Relaxed structures from a DFT study of cyclo[C(CC)CCCCHCH] adsorbed on Ru(10-11)

They can include metastable forms and reference structures, such as a clean host or a free molecule. Learned potentials proposed many of the starting structures, and made any amorphous part.

A slab (C8H2Ru56), relaxed in rev-vdW-DF2 with the first 28 atoms held:
66
Lattice="9.7555 0 0 -4.8777 9.4871 0 0 0 22.5" pbc="T T F"
Ru 3.493 0 6
Ru 8.371 1.355 6
Ru 3.493 2.711 6
Ru -1.385 4.066 6
Ru 3.493 5.421 6
Ru -1.385 6.777 6
Ru 3.493 8.132 6
Ru 0.866 0 6.343
Ru 5.743 1.355 6.343
Ru 0.866 2.711 6.343
Ru 5.744 4.066 6.343
Ru 0.866 5.421 6.343
Ru 5.744 6.777 6.343
Ru 0.866 8.132 6.343
Ru 7.241 0 8.058
Ru 2.363 1.355 8.058
Ru 7.241 2.711 8.058
Ru 2.363 4.066 8.058
Ru -2.515 5.421 8.058
Ru 2.363 6.777 8.058
Ru -2.515 8.132 8.058
Ru 4.614 0 8.401
Ru -0.264 1.355 8.401
Ru 4.614 2.711 8.401
Ru -0.264 4.066 8.401
Ru 4.614 5.421 8.401
Ru -0.264 6.777 8.401
Ru 4.614 8.132 8.401
Ru 1.245 0.008 10.136
Ru 1.259 5.449 10.09
Ru 1.214 8.148 10.141
Ru 6.093 1.366 10.174
Ru 1.242 2.739 10.162
Ru 6.095 4.058 10.161
Ru 6.106 6.756 10.165
Ru -1.403 5.396 10.444
Ru 3.473 1.375 10.483
Ru 8.328 2.707 10.493
Ru 3.469 4.082 10.48
Ru 3.493 6.801 10.493
Ru -1.411 8.112 10.466
Ru 3.478 9.484 10.458
Ru 5.019 0.016 12.139
Ru 0.127 1.367 12.107
Ru 0.12 4.162 12.143
Ru 4.98 5.383 12.149
Ru 0.123 6.785 12.115
Ru 5.022 8.12 12.131
Ru 4.969 2.693 12.16
Ru 2.338 5.446 12.415
Ru 2.327 8.103 12.408
Ru 7.197 4.136 12.539
Ru -2.484 6.706 12.532
Ru -2.464 9.479 12.457
Ru 7.271 1.294 12.61
Ru 2.332 2.688 12.569
C -0.344 3.036 13.691
C -3.344 7.944 13.804
C 0.703 2.108 13.974
C 8.01 2.917 13.963
C -3.915 9.133 13.995
C 0.142 0.783 14.288
C 8.467 0.65 14.66
C 7.575 1.764 14.719
H 3.287 9.189 15.117
H 6.644 1.718 15.284

A slab (C8H2Ru56), relaxed in rev-vdW-DF2 with the first 28 atoms held:
66
Lattice="9.7555 0 0 -4.8777 9.4871 0 0 0 22.5" pbc="T T F"
Ru 3.493 0 6
Ru 8.371 1.355 6
Ru 3.493 2.711 6
Ru -1.385 4.066 6
Ru 3.493 5.421 6
Ru -1.385 6.777 6
Ru 3.493 8.132 6
Ru 0.866 0 6.343
Ru 5.743 1.355 6.343
Ru 0.866 2.711 6.343
Ru 5.744 4.066 6.343
Ru 0.866 5.421 6.343
Ru 5.744 6.777 6.343
Ru 0.866 8.132 6.343
Ru 7.241 0 8.058
Ru 2.363 1.355 8.058
Ru 7.241 2.711 8.058
Ru 2.363 4.066 8.058
Ru -2.515 5.421 8.058
Ru 2.363 6.777 8.058
Ru -2.515 8.132 8.058
Ru 4.614 0 8.401
Ru -0.264 1.355 8.401
Ru 4.614 2.711 8.401
Ru -0.264 4.066 8.401
Ru 4.614 5.421 8.401
Ru -0.264 6.777 8.401
Ru 4.614 8.132 8.401
Ru 1.244 2.714 10.134
Ru 6.089 4.06 10.142
Ru 6.137 6.761 10.088
Ru 6.094 1.353 10.174
Ru 1.233 5.452 10.169
Ru 1.217 8.148 10.158
Ru -3.634 9.47 10.162
Ru 3.476 6.812 10.442
Ru 8.328 0.013 10.495
Ru 3.478 1.343 10.488
Ru -1.4 2.722 10.461
Ru 3.467 4.093 10.466
Ru -1.384 5.405 10.491
Ru -1.41 8.125 10.477
Ru 0.128 1.356 12.108
Ru 5.016 2.702 12.141
Ru 0.146 4.091 12.133
Ru 5.002 5.426 12.113
Ru 0.103 6.824 12.146
Ru 5 8.049 12.14
Ru 4.973 0.025 12.158
Ru 7.204 4.106 12.406
Ru -2.537 6.763 12.411
Ru 2.408 2.73 12.452
Ru 2.395 5.5 12.535
Ru 2.318 8.07 12.537
Ru 2.336 0.036 12.574
Ru 7.274 1.426 12.611
C 4.534 9.171 13.69
C 1.522 4.269 13.807
C 0.705 0.61 13.973
C 0.969 3.071 13.997
C 3.133 9.293 13.96
C 0.146 1.935 14.289
C 7.579 0.957 14.722
C 8.472 2.07 14.667
H 8.174 3.017 15.126
H 6.647 1.003 15.286

A slab (C8H2Ru56), relaxed in rev-vdW-DF2 with the first 28 atoms held:
66
Lattice="9.7555 0 0 -4.8777 9.4871 0 0 0 22.5" pbc="T T F"
Ru 3.493 0 6
Ru 8.371 1.355 6
Ru 3.493 2.711 6
Ru -1.385 4.066 6
Ru 3.493 5.421 6
Ru -1.385 6.777 6
Ru 3.493 8.132 6
Ru 0.866 0 6.343
Ru 5.743 1.355 6.343
Ru 0.866 2.711 6.343
Ru 5.744 4.066 6.343
Ru 0.866 5.421 6.343
Ru 5.744 6.777 6.343
Ru 0.866 8.132 6.343
Ru 7.241 0 8.058
Ru 2.363 1.355 8.058
Ru 7.241 2.711 8.058
Ru 2.363 4.066 8.058
Ru -2.515 5.421 8.058
Ru 2.363 6.777 8.058
Ru -2.515 8.132 8.058
Ru 4.614 0 8.401
Ru -0.264 1.355 8.401
Ru 4.614 2.711 8.401
Ru -0.264 4.066 8.401
Ru 4.614 5.421 8.401
Ru -0.264 6.777 8.401
Ru 4.614 8.132 8.401
Ru 6.096 1.354 10.139
Ru 1.214 2.716 10.144
Ru 1.191 5.442 10.089
Ru 6.136 6.751 10.136
Ru 1.207 8.129 10.1
Ru 1.258 0.053 10.16
Ru 6.101 4.063 10.154
Ru 8.344 0.028 10.495
Ru 3.471 1.426 10.456
Ru 8.352 2.691 10.518
Ru 3.456 4.077 10.483
Ru -1.418 5.419 10.476
Ru 3.468 6.789 10.454
Ru -1.415 8.146 10.49
Ru 5.025 8.121 11.997
Ru 0.129 4.063 12.145
Ru 0.154 6.8 12.146
Ru 0.174 9.482 12.142
Ru 4.983 2.726 12.233
Ru 4.966 5.439 12.165
Ru 0.095 1.249 12.342
Ru 7.186 1.386 12.437
Ru 7.279 4.041 12.431
Ru 2.474 0.037 12.511
Ru 2.353 2.681 12.515
Ru 2.244 5.429 12.503
Ru -2.465 6.729 12.552
Ru 2.363 8.127 12.553
C 3.775 4.025 13.415
C 3.981 7.877 13.848
C 4.933 9.006 13.849
C 3.709 5.34 13.903
C -3.43 8.707 14.013
C 4.536 6.502 14.163
C 5.92 6.36 14.624
C -2.952 7.472 14.615
H 6.201 5.433 15.128
H -2.006 7.445 15.159

A slab (C8H2Ru56), relaxed in rev-vdW-DF2 with the first 28 atoms held:
66
Lattice="9.7555 0 0 -4.8777 9.4871 0 0 0 22.5" pbc="T T F"
Ru 3.493 0 6
Ru 8.371 1.355 6
Ru 3.493 2.711 6
Ru -1.385 4.066 6
Ru 3.493 5.421 6
Ru -1.385 6.777 6
Ru 3.493 8.132 6
Ru 0.866 0 6.343
Ru 5.743 1.355 6.343
Ru 0.866 2.711 6.343
Ru 5.744 4.066 6.343
Ru 0.866 5.421 6.343
Ru 5.744 6.777 6.343
Ru 0.866 8.132 6.343
Ru 7.241 0 8.058
Ru 2.363 1.355 8.058
Ru 7.241 2.711 8.058
Ru 2.363 4.066 8.058
Ru -2.515 5.421 8.058
Ru 2.363 6.777 8.058
Ru -2.515 8.132 8.058
Ru 4.614 0 8.401
Ru -0.264 1.355 8.401
Ru 4.614 2.711 8.401
Ru -0.264 4.066 8.401
Ru 4.614 5.421 8.401
Ru -0.264 6.777 8.401
Ru 4.614 8.132 8.401
Ru 6.075 1.372 10.105
Ru 1.258 2.708 10.123
Ru 6.086 4.057 10.13
Ru 6.092 6.776 10.132
Ru 1.226 8.148 10.126
Ru -3.642 9.477 10.145
Ru 1.244 5.455 10.167
Ru 8.328 -0.001 10.464
Ru 3.477 1.338 10.465
Ru 8.334 2.723 10.455
Ru 3.468 4.071 10.5
Ru -1.422 5.433 10.492
Ru 3.466 6.826 10.476
Ru -1.399 8.102 10.505
Ru 5.028 0.013 12.139
Ru 0.099 1.346 12.079
Ru 5.027 2.712 12.143
Ru 0.137 4.088 12.069
Ru 5.016 5.408 12.141
Ru 4.998 8.146 12.213
Ru 0.126 6.8 12.272
Ru -2.578 6.814 12.429
Ru -2.469 9.469 12.43
Ru 7.19 1.343 12.532
Ru 2.353 2.655 12.512
Ru 2.392 5.391 12.534
Ru 2.375 8.113 12.517
Ru 7.253 4.092 12.618
C 3.864 9.444 13.423
C -0.172 5.456 13.803
C 8.803 1.252 13.903
C 0.847 3.148 13.928
C 0.996 4.596 13.891
C -0.496 2.591 14.216
C -1.437 4.963 14.382
C -1.584 3.541 14.559
H -2.063 5.635 14.979
H 7.393 3.153 15.221

A slab (C8H2Ru56), relaxed in rev-vdW-DF2 with the first 28 atoms held:
66
Lattice="9.7555 0 0 -4.8777 9.4871 0 0 0 22.5" pbc="T T F"
Ru 3.493 0 6
Ru 8.371 1.355 6
Ru 3.493 2.711 6
Ru -1.385 4.066 6
Ru 3.493 5.421 6
Ru -1.385 6.777 6
Ru 3.493 8.132 6
Ru 0.866 0 6.343
Ru 5.743 1.355 6.343
Ru 0.866 2.711 6.343
Ru 5.744 4.066 6.343
Ru 0.866 5.421 6.343
Ru 5.744 6.777 6.343
Ru 0.866 8.132 6.343
Ru 7.241 0 8.058
Ru 2.363 1.355 8.058
Ru 7.241 2.711 8.058
Ru 2.363 4.066 8.058
Ru -2.515 5.421 8.058
Ru 2.363 6.777 8.058
Ru -2.515 8.132 8.058
Ru 4.614 0 8.401
Ru -0.264 1.355 8.401
Ru 4.614 2.711 8.401
Ru -0.264 4.066 8.401
Ru 4.614 5.421 8.401
Ru -0.264 6.777 8.401
Ru 4.614 8.132 8.401
Ru 6.128 1.385 10.146
Ru 6.103 4.075 10.125
Ru -3.644 9.482 10.144
Ru 1.217 2.717 10.16
Ru 1.212 5.425 10.159
Ru 6.086 6.794 10.15
Ru 1.234 8.121 10.158
Ru -1.393 2.759 10.422
Ru 3.486 1.368 10.486
Ru 3.487 4.045 10.502
Ru -1.411 5.446 10.495
Ru 3.475 6.749 10.47
Ru -1.396 8.126 10.464
Ru 3.478 9.472 10.462
Ru 5.017 0.013 12.08
Ru 0.077 4.093 12.142
Ru 5.001 5.427 12.142
Ru 4.98 8.097 12.149
Ru 0.068 1.368 12.162
Ru 0.11 6.771 12.164
Ru 4.991 2.718 12.271
Ru 7.204 4.065 12.409
Ru 2.339 5.4 12.422
Ru -2.551 6.772 12.421
Ru 7.292 1.359 12.461
Ru 2.338 2.801 12.533
Ru 2.383 8.085 12.533
Ru -2.517 9.456 12.528
C 1.167 1.349 13.764
C 4.848 1.369 13.848
C 6.043 0.592 13.851
C 2.453 1.419 14.149
C 1.121 8.663 14.076
C 3.676 0.76 14.463
C 0.075 8.195 14.962
C -1.041 8.993 15.185
H 0.129 7.197 15.405
H -1.862 8.637 15.81
